Relaxed structures: Zn0.6875Cd0.3125Se/Zn0.5625Mg0.4375S0.8125Se0.1875 on Zn0.875Cd0.125Se(001)

Each layer is strained to the substrate's lattice, and an alloy is one quasirandom cell.

Bulk Zn0.5625Mg0.4375S0.8125Se0.1875, strained in its (001) plane (7 Mg, 13 S, 3 Se and 9 Zn atoms), relaxed in r2SCAN+rVV10:
32
Lattice="8.0695 0 0 0 8.0695 0 0 0 10.6381" pbc="T T T"
Zn 0.088 8.049 0.622
Zn 3.938 8.049 0.644
Zn 0.032 4.069 0.703
Mg 3.98 4.052 0.733
Se 6.059 7.991 1.895
S 6.116 4.1 1.983
S 2 8.067 1.983
S 1.93 4.044 2.068
Zn 1.946 1.994 3.264
Mg 6.152 2.028 3.299
Zn 6.078 6.026 3.329
Zn 1.988 6.082 3.282
S 4.015 6.096 4.538
Se 3.969 1.996 4.629
S 0.017 6.091 4.587
S 0.09 1.959 4.672
Zn 0.08 8.027 5.909
Zn 3.953 7.987 5.925
Mg 0.042 4.05 5.975
Mg 4.028 4.146 6.018
Se 6.06 8.057 7.222
S 6.075 4.057 7.34
S 2.007 7.984 7.274
S 2.021 4.097 7.39
Mg 2.013 1.983 8.65
Mg 6.054 2.047 8.721
Zn 1.996 6.07 8.65
Mg 6.056 6.037 8.759
S 0.093 6.044 10.022
S 3.928 6.093 9.992
S 0.026 2.038 10.081
S 4.005 1.978 10.052

A superlattice of the two layers (6 Cd, 9 Mg, 19 S, 29 Se and 33 Zn atoms), relaxed in r2SCAN:
96
Lattice="8.0695 0 0 0 8.0695 0 0 0 33.6845" pbc="T T T"
Zn 0.019 8.047 0.708
Zn 0.026 4.06 0.762
Zn 4.013 4.109 0.785
Cd 4.049 7.994 0.753
Se 2.012 4.074 2.215
Se 6.062 4.07 2.187
Se 1.905 8.059 2.244
Se 6.192 8.06 2.248
Zn 1.985 2.029 3.593
Zn 6.087 2.039 3.594
Zn 1.983 6.069 3.651
Zn 6.112 6.057 3.665
Se 4.032 1.93 4.937
Se 4.033 6.16 4.991
Se 0.006 2.036 5.057
Se 0.029 6.047 5.132
Zn 0.025 0.035 6.508
Zn 4.009 0.033 6.494
Zn 0.027 4.01 6.51
Cd 3.995 4.023 6.518
Se 6.048 0.011 7.864
Se 2.019 0.113 7.977
Se 6.165 4.039 7.964
Se 1.893 3.93 8.081
Zn 1.978 2.002 9.59
Cd 6.097 1.997 9.592
Cd 1.972 6.083 9.577
Cd 6.106 6.086 9.583
Se 3.931 2.114 11.066
Se 0.105 1.991 11.207
Se 4.04 5.956 11.182
Se 0.004 6.073 11.325
Zn 0.015 4.003 12.649
Zn 4.016 4.004 12.638
Zn 0.024 0.028 12.692
Cd 4.024 0.036 12.667
Se 2.019 4.013 14.081
Se 6.047 4.001 14.064
Se 1.917 0.016 14.215
Se 6.16 0.024 14.184
Zn 1.994 6.014 15.511
Zn 6.074 6.025 15.505
Zn 6.077 2.04 15.573
Zn 1.991 2.051 15.571
Se 4.027 1.998 16.942
Se 0.007 5.999 16.947
Se 4.024 6.063 16.882
Se 0.004 2.061 17.016
Zn 0.067 8.036 18.316
Zn 3.953 8.044 18.323
Zn 0.003 4.064 18.463
Mg 4.031 4.055 18.462
Se 6.052 7.998 19.637
S 2.001 8.053 19.677
S 1.948 4.044 19.782
S 6.115 4.091 19.777
Zn 1.939 1.986 20.99
Zn 1.992 6.078 21.024
Mg 6.133 2.021 21.076
Zn 6.074 6.038 21.098
S 0.025 6.094 22.348
S 4.006 6.082 22.31
S 0.09 1.966 22.427
Se 3.947 1.985 22.39
Mg 0.03 4.059 23.75
Zn 0.084 8.034 23.68
Zn 3.948 7.979 23.694
Mg 4.007 4.125 23.793
Se 6.058 8.054 24.994
S 6.061 4.04 25.121
S 2.008 7.984 25.054
S 2.007 4.093 25.18
Mg 2.014 1.976 26.437
Zn 2 6.074 26.446
Mg 6.048 2.031 26.517
Mg 6.052 6.032 26.529
S 0.086 6.06 27.806
S 3.935 6.103 27.795
S 0.026 2.008 27.868
S 4.001 1.962 27.86
Zn 0.037 4.063 29.088
Zn 0.085 8.04 29.103
Zn 3.941 8.044 29.131
Mg 3.978 4.052 29.161
S 6.132 4.107 30.364
Se 6.062 7.991 30.412
S 1.912 4.038 30.48
S 1.996 8.056 30.494
Zn 1.923 2.03 31.734
Mg 6.173 2.098 31.736
Zn 1.973 6.025 31.771
Zn 6.091 5.965 31.793
Se 3.991 2.136 33.035
S 4.028 5.921 32.981
S 0.004 6.038 33.111
S 0.068 2.028 33.178
